Relaxed structures from a DFT study of the aqueous cleavage of the Ge-H bond of GeH(GeH3)2-H (a cluster model of germanium) by acid hydrolysis with H3O⁺; 3 further explicit waters

They can include metastable forms and fragments. Learned potentials proposed many of the starting structures.

The reactants' complex (3 Ge, 17 H and 4 O atoms, charge +1, singlet), relaxed in B3LYP-D4 in a continuum of water:
24
pbc="F F F"
Ge -2.668 -0.039 0.163
Ge -1.017 1.002 -1.297
Ge 0.292 -0.601 -2.582
H -1.77 1.915 -2.294
O 0.503 -2.364 1.051
O 1.615 -0.148 1.754
O 2.793 0.907 -0.286
O -0.231 1.476 2.537
H -2.016 -0.959 1.215
H -3.478 1.033 0.922
H -3.65 -0.89 -0.669
H -0.083 1.92 -0.476
H 1.128 -1.528 -1.677
H 1.267 0.13 -3.531
H -0.642 -1.484 -3.436
H -0.459 -2.232 1.115
H 0.667 -2.492 0.101
H 1.174 -1.027 1.467
H 0.875 0.491 2.057
H 3.039 0.224 -0.932
H 2.142 1.46 -0.751
H 2.075 0.26 0.935
H -0.553 1.963 1.759
H -1.004 0.982 2.854

The products' complex (3 Ge, 17 H and 4 O atoms, charge +1, singlet), relaxed in B3LYP-D4 in a continuum of water:
24
pbc="F F F"
Ge -1.471 1.461 0.977
Ge -1.879 -0.37 -0.587
Ge -1.347 -0.008 -2.939
H 2.322 2.272 -1.443
O 1.775 -1.011 -0.795
O -0.035 -1.678 2.429
O 2.105 -0.048 1.776
O -0.586 -1.719 -0.083
H -0.008 1.913 0.837
H -2.412 2.628 0.628
H -1.736 0.991 2.42
H -3.176 -1.158 -0.323
H -1.484 -1.329 -3.717
H 0.095 0.517 -3.04
H -2.327 1.038 -3.498
H 1.668 2.072 -1.108
H 1.713 -0.268 -1.417
H 2.029 -0.605 0.068
H -0.693 -1.154 2.913
H 0.752 -1.087 2.346
H 1.841 0.885 1.828
H 2.958 -0.099 2.236
H 0.347 -1.479 -0.443
H -0.451 -1.764 0.934
